Relaxed structures from a DFT study of Zr on Si's site next to interstitial O in SiO2 (P3221)

They can include metastable forms, forms that only their symmetry keeps from distorting, and reference structures, such as a clean host or a free molecule. Many lattices were held, and may come from another functional. Learned potentials proposed many of the starting structures, and made any amorphous part.

A supercell with the defect (49 O, 23 Si and 1 Zr atoms, charge -2), relaxed in r2SCAN:
73
Lattice="0 -8.5203 -5.416 0 8.5203 -5.416 9.8384 0 -5.416" pbc="T T T"
O 8.006 0.616 -14.03
O 8.688 3.059 -13.348
O 6.394 -1.376 -13.172
O 5.531 0.874 -13.227
Si 7.003 0.17 -12.751
Si 9.637 4.222 -12.781
O 8.7 5.363 -12.121
O 8.878 -3.27 -11.918
O 8.189 -0.712 -11.796
O 7.182 1.36 -11.576
O 3.144 -0.826 -11.537
O 5.814 3.714 -11.419
Si 8.645 -1.965 -10.975
Si 8.65 6.493 -10.967
Si 3.762 -2.139 -10.857
Si 6.439 2.423 -10.687
O 8.029 -5.915 -10.452
O 2.869 2.367 -10.151
O 5.141 -1.739 -10.135
O 7.473 6.111 -9.948
O 7.624 -2.464 -9.795
O 5.328 1.677 -9.753
O 2.722 -2.657 -9.737
O 7.602 2.974 -9.693
O 0.408 1.694 -9.575
Si 8.708 -6.564 -9.121
Si 1.292 -2.356 -9.065
Si 6.119 6.402 -9.119
Si 6.224 -2.232 -9.045
Si 3.915 1.887 -9.029
Si 8.766 2.069 -9.034
O 5.377 4.994 -8.805
O 8.274 0.579 -8.616
O 3.38 0.507 -8.386
O 0.851 -3.709 -8.325
O 5.717 -3.567 -8.306
O 1.394 -1.15 -7.997
O 6.369 -1.09 -7.911
O 4.03 2.992 -7.853
O 9.105 2.861 -7.671
O 3.769 -5.236 -7.627
Si 7.395 0.03 -7.381
Si 4.932 4.267 -7.438
Si 2.265 0.022 -7.311
Si 0.028 -4.367 -7.103
Si 4.808 -4.16 -7.089
O 1.327 1.226 -6.826
O 6.548 1.243 -6.776
O 6.295 3.841 -6.68
O 1.352 -7.519 -6.476
O 4.006 5.224 -6.53
O 3.985 -2.945 -6.416
O 8.349 -0.597 -6.238
O 0.836 3.713 -6.248
O 1.023 -4.92 -5.963
O 3.041 -0.548 -6.026
Si 6.597 2.522 -5.781
Si 1.351 2.307 -5.591
Si 1.4 -6.363 -5.347
Si 3.688 -1.823 -5.306
O 2.748 2.429 -4.898
O 0.231 -1.657 -4.815
O 0.221 6.587 -4.778
O 5.078 -1.31 -4.663
O 5.452 2.401 -4.725
O 0.196 1.855 -4.548
O 2.668 -2.423 -4.201
Si 1.156 -2.266 -3.65
Zr 4.115 1.763 -3.441
O 0.627 -3.728 -3.216
O 2.822 0.251 -3.126
O 1.078 -1.391 -2.276
Si 2.112 -0.223 -1.802

A supercell with the defect (49 O, 23 Si and 1 Zr atoms, charge -2), relaxed in HSE06:
73
Lattice="0 -8.5203 -5.416 0 8.5203 -5.416 9.8384 0 -5.416" pbc="T T T"
O 8.012 0.622 -14.02
O 8.701 3.062 -13.345
O 6.384 -1.361 -13.18
O 5.548 0.894 -13.247
Si 7.001 0.173 -12.757
Si 9.648 4.222 -12.776
O 8.712 5.348 -12.099
O 8.88 -3.274 -11.912
O 8.186 -0.722 -11.813
O 7.168 1.339 -11.563
O 3.141 -0.837 -11.538
O 5.829 3.707 -11.426
Si 8.638 -1.966 -10.981
Si 8.646 6.485 -10.958
Si 3.754 -2.146 -10.854
Si 6.432 2.413 -10.686
O 8.001 -5.909 -10.43
O 5.124 -1.745 -10.124
O 2.85 2.375 -10.134
O 7.466 6.114 -9.944
O 7.61 -2.46 -9.811
O 5.307 1.685 -9.765
O 2.708 -2.661 -9.744
O 7.588 2.955 -9.685
O 0.391 1.694 -9.588
Si 8.702 -6.558 -9.116
Si 1.289 -2.348 -9.061
Si 6.115 6.405 -9.117
Si 6.221 -2.227 -9.049
Si 3.906 1.898 -9.027
Si 8.766 2.068 -9.036
O 5.381 5 -8.79
O 8.302 0.576 -8.61
O 3.386 0.519 -8.381
O 0.858 -3.692 -8.308
O 5.728 -3.557 -8.298
O 1.405 -1.136 -8.009
O 6.38 -1.079 -7.928
O 4.031 3 -7.856
O 9.112 2.871 -7.684
O 3.796 -5.236 -7.635
Si 7.411 0.025 -7.389
Si 4.932 4.268 -7.431
Si 2.276 0.024 -7.312
Si 0.03 -4.364 -7.103
Si 4.824 -4.162 -7.087
O 1.345 1.223 -6.815
O 6.578 1.244 -6.791
O 6.286 3.836 -6.67
O 1.366 -7.52 -6.47
O 4.008 5.22 -6.523
O 3.993 -2.961 -6.406
O 0.858 3.707 -6.262
O 8.347 -0.616 -6.244
O 1.018 -4.927 -5.967
O 3.051 -0.563 -6.039
Si 6.588 2.51 -5.787
Si 1.355 2.308 -5.588
Si 1.393 -6.364 -5.346
Si 3.687 -1.834 -5.31
O 2.734 2.428 -4.869
O 0.216 -1.654 -4.811
O 5.418 2.351 -4.77
O 0.209 6.587 -4.762
O 5.072 -1.322 -4.665
O 0.183 1.868 -4.565
O 2.654 -2.419 -4.214
Si 1.149 -2.255 -3.653
Zr 4.121 1.764 -3.44
O 0.624 -3.711 -3.208
O 2.843 0.257 -3.111
O 1.083 -1.374 -2.288
Si 2.12 -0.222 -1.8

A supercell with the defect (49 O, 23 Si and 1 Zr atoms, charge -2), relaxed in PBEsol:
73
Lattice="0 -8.5203 -5.416 0 8.5203 -5.416 9.8384 0 -5.416" pbc="T T T"
O 7.969 0.61 -14.03
O 8.706 3.056 -13.339
O 6.394 -1.372 -13.161
O 5.476 0.867 -13.104
Si 9.659 4.231 -12.785
Si 6.985 0.187 -12.718
O 8.705 5.375 -12.136
O 8.837 -3.256 -11.961
O 8.139 -0.685 -11.731
O 7.255 1.446 -11.609
O 3.117 -0.803 -11.507
O 5.799 3.764 -11.394
Si 8.638 -1.971 -10.971
Si 8.667 6.504 -10.97
Si 3.753 -2.134 -10.858
Si 6.44 2.449 -10.696
O 8.029 -5.902 -10.451
O 5.172 -1.755 -10.185
O 2.861 2.382 -10.159
O 7.514 6.09 -9.925
O 7.658 -2.505 -9.764
O 5.325 1.646 -9.8
O 2.75 -2.655 -9.694
O 7.575 2.996 -9.651
O 0.402 1.654 -9.583
Si 8.701 -6.572 -9.115
Si 1.297 -2.348 -9.053
Si 6.229 -2.254 -9.059
Si 6.143 6.39 -9.111
Si 3.918 1.872 -9.05
Si 8.757 2.061 -9.045
O 5.404 4.971 -8.789
O 8.3 0.538 -8.665
O 3.387 0.475 -8.416
O 0.834 -3.723 -8.349
O 5.705 -3.604 -8.34
O 1.376 -1.153 -7.957
O 6.354 -1.104 -7.917
O 4.035 2.964 -7.851
O 9.1 2.829 -7.655
O 3.746 -5.246 -7.611
Si 7.4 0.024 -7.417
Si 4.906 4.266 -7.419
Si 2.275 0.033 -7.308
Si 0.007 -4.37 -7.111
Si 4.789 -4.154 -7.095
O 6.569 1.287 -6.875
O 1.352 1.267 -6.84
O 6.224 3.868 -6.558
O 3.928 5.233 -6.563
O 1.341 -7.491 -6.519
O 3.96 -2.909 -6.468
O 8.336 -0.578 -6.233
O 0.875 3.757 -6.239
O 3.058 -0.505 -6.003
O 1.003 -4.894 -5.946
Si 6.587 2.484 -5.773
Si 1.378 2.338 -5.583
Si 1.384 -6.357 -5.356
Si 3.703 -1.809 -5.314
O 0.255 -1.661 -4.855
O 2.771 2.454 -4.858
O 0.254 6.624 -4.795
O 5.116 -1.324 -4.684
O 5.476 2.176 -4.706
O 0.197 1.874 -4.564
O 2.695 -2.434 -4.201
Si 1.169 -2.268 -3.667
Zr 4.105 1.739 -3.398
O 0.646 -3.742 -3.241
O 2.829 0.213 -3.148
O 1.055 -1.396 -2.282
Si 2.1 -0.226 -1.809

A supercell with the defect (49 O, 23 Si and 1 Zr atoms, charge -2), relaxed in RPBE:
73
Lattice="0 -8.5203 -5.416 0 8.5203 -5.416 9.8384 0 -5.416" pbc="T T T"
O 7.965 0.602 -14.024
O 8.659 3.07 -13.3
O 6.339 -1.373 -13.098
O 5.488 0.905 -13.065
Si 9.627 4.25 -12.761
Si 6.993 0.179 -12.699
O 8.677 5.414 -12.12
O 8.791 -3.298 -11.976
O 8.228 -0.702 -11.799
O 3.102 -0.72 -11.482
O 7.269 1.39 -11.539
O 5.851 3.775 -11.415
Si 8.671 -1.984 -10.998
Si 3.727 -2.083 -10.874
Si 8.653 6.54 -10.938
Si 6.469 2.459 -10.677
O 7.889 -5.868 -10.384
O 5.185 -1.759 -10.243
O 2.846 2.338 -10.189
O 7.687 -2.469 -9.768
O 5.33 1.698 -9.77
O 7.578 6.085 -9.819
O 2.759 -2.607 -9.676
O 7.649 2.993 -9.665
O 0.346 1.709 -9.604
Si 8.648 -6.547 -9.098
Si 1.29 -2.301 -9.055
Si 6.236 -2.24 -9.095
Si 3.898 1.874 -9.051
Si 8.817 2.028 -9.053
Si 6.169 6.343 -9.041
O 8.392 0.475 -8.702
O 5.494 4.891 -8.691
O 0.807 -3.694 -8.388
O 5.739 -3.614 -8.382
O 3.425 0.452 -8.407
O 6.327 -1.069 -7.956
O 1.364 -1.129 -7.927
O 3.924 2.986 -7.856
O 9.143 2.798 -7.653
O 3.778 -5.241 -7.645
Si 7.413 0.041 -7.471
Si 4.804 4.262 -7.36
Si 2.305 0.037 -7.284
Si 0.011 -4.366 -7.138
Si 4.823 -4.156 -7.121
O 6.672 1.42 -7.078
O 1.412 1.307 -6.839
O 3.801 5.318 -6.635
O 1.267 -7.48 -6.54
O 3.969 -2.914 -6.509
O 5.972 3.842 -6.306
O 8.249 -0.548 -6.197
O 0.846 3.794 -6.207
O 1.035 -4.853 -5.968
O 3.085 -0.515 -5.973
Si 6.495 2.385 -5.772
Si 1.428 2.386 -5.578
Si 1.354 -6.339 -5.376
Si 3.727 -1.846 -5.316
O 0.308 -1.703 -4.897
O 5.437 1.635 -4.876
O 2.833 2.575 -4.883
O 0.272 6.708 -4.814
O 5.152 -1.422 -4.667
O 0.288 1.85 -4.541
O 2.727 -2.491 -4.194
Si 1.19 -2.302 -3.674
Zr 4.12 1.707 -3.42
O 0.629 -3.763 -3.233
O 2.802 0.236 -3.153
O 1.064 -1.408 -2.295
Si 2.068 -0.204 -1.808

A supercell with the defect (97 O, 47 Si and 1 Zr atoms, charge -2), relaxed in r2SCAN:
145
Lattice="-12.2981 4.2602 0 -2.4596 -12.7805 0 7.3788 4.2602 10.8321" pbc="T T T"
Si -13.579 -6.328 0.003
Si -11.013 -1.901 0.023
Si -8.363 -5.988 0.095
O -4.716 -9.966 0.555
O -12.106 -6.143 0.62
O -2.251 -6.003 0.63
O -12 2.431 0.621
O -7.117 2.569 0.621
O -4.583 -1.811 0.658
O -9.587 -1.659 0.729
O -9.553 -6.748 0.931
O -9.499 1.599 1.045
O -4.714 -6.733 1.142
O -2.143 -2.554 1.134
O -12.074 -2.466 1.11
O -7.071 -2.425 1.1
O -4.636 1.838 1.083
O -2.304 -10.854 1.221
O -7.176 -5.664 1.155
Si -3.801 -10.56 1.737
Si -10.963 -6.564 1.676
Si -10.926 1.908 1.716
Si -6.082 2.044 1.747
Si -1.226 -6.488 1.776
Si -3.576 -2.298 1.828
Si -8.506 -2.227 1.788
Si -6.064 -6.461 1.983
O -1.967 0.829 2.242
O -11.383 0.489 2.338
O -11.395 -7.936 2.419
O -8.942 -3.662 2.366
O -6.585 0.641 2.378
O -6.586 -7.898 2.507
O -1.752 -7.85 2.461
O -4.086 -3.669 2.512
O -10.86 -5.409 2.814
O -1.125 -5.347 2.914
O -10.79 3.053 2.857
O -3.72 -9.517 2.978
O -8.395 -1.161 2.995
O -3.472 -1.165 2.973
O -6.02 3.124 2.956
O -5.767 -5.536 3.27
Si -9.932 -4.272 3.473
Si -0.097 -4.253 3.503
Si -2.582 0.065 3.518
Si -7.532 -8.547 3.64
Si -2.679 -8.471 3.637
Si -7.449 0.001 3.592
Si -9.899 4.211 3.555
Si -4.959 -4.235 3.762
O -10.848 -3.061 3.999
O -0.908 -2.955 3.967
O -8.402 1.133 4.241
O 1.444 1.092 4.189
O -8.46 -7.401 4.299
O -5.965 -3.103 4.287
O -3.535 1.064 4.348
O -3.516 -7.313 4.381
O -1.338 -0.424 4.42
O -1.728 -9.221 4.701
O -9.062 -4.878 4.696
O 0.741 -4.901 4.719
O -6.479 -0.577 4.73
O -8.984 3.618 4.746
O -4.154 3.574 4.793
O -3.993 -4.764 4.952
Si -0.854 -1.807 5.116
Si 1.277 -6.326 5.261
Si -8.538 -6.227 5.406
Si -8.472 2.241 5.415
Si 1.292 2.2 5.358
Si -5.962 -1.948 5.457
Si -3.613 2.214 5.475
Si -3.61 -6.21 5.57
O 0.646 -1.645 5.707
O -9.622 -1.821 6.013
O -7.007 2.518 6.041
O 2.729 2.499 6.032
O -7.1 -5.977 6.088
O -4.546 -1.763 6.107
O -2.157 2.497 6.108
O 0.215 -7.057 6.211
O -2.178 -5.992 6.245
O -1.798 -2.225 6.288
O -7.117 -2.4 6.518
O 0.289 1.686 6.519
O 2.869 -2.53 6.609
O -7.093 6.118 6.578
O -4.691 -6.743 6.659
O -4.6 1.736 6.659
Si 1.332 -2.221 7.077
Si -1.015 -6.638 7.176
Si -8.57 -2.252 7.16
Si -6.081 1.956 7.243
Si -1.133 1.955 7.241
Si 3.748 2.089 7.217
Si -6.181 -6.603 7.266
Zr -3.252 -2.665 7.517
O -1.595 -8.046 7.749
O 0.636 -3.525 7.665
O -4.272 4.716 7.716
O -4.752 -3.979 7.759
O -9.012 -3.654 7.839
O -6.672 0.575 7.81
O -1.664 0.595 7.908
O 3.32 0.696 7.89
O 1.383 -1.012 8.159
O -0.513 -5.688 8.308
O 3.72 -5.394 8.331
O -1.008 3.068 8.412
O 3.785 3.234 8.358
O -6.061 3.009 8.476
O -6.312 -5.751 8.644
O -2.014 -3.82 8.57
O -3.429 -1.168 8.802
Si -0.4 -4.058 8.891
Si 2.297 0.032 8.946
Si 2.322 -8.455 9.024
Si -7.597 -0.04 8.983
Si -5.133 4.22 9
Si -0.054 4.246 8.97
Si -5.408 -4.474 9.103
Si -2.536 0.084 9.187
O -0.966 5.445 9.547
O 1.385 1.185 9.616
O -6.072 5.383 9.607
O 1.468 -7.264 9.664
O 3.8 -3.161 9.68
O -3.495 1.304 9.655
O -6.297 -3.317 9.817
O -0.361 -2.557 9.753
O -6.622 -0.703 10.086
O 3.159 -0.655 10.126
O -4.328 -4.943 10.224
O 0.562 -4.714 10.162
O 5.681 3.618 10.174
O -4.16 3.743 10.204
O 0.883 3.696 10.17
O -1.544 -0.279 10.421
Si 1.207 -6.051 10.72
Si 3.676 -2.018 10.807
Si 6.216 2.228 10.79
Si 1.35 2.287 10.8
Si -1.15 6.505 10.755
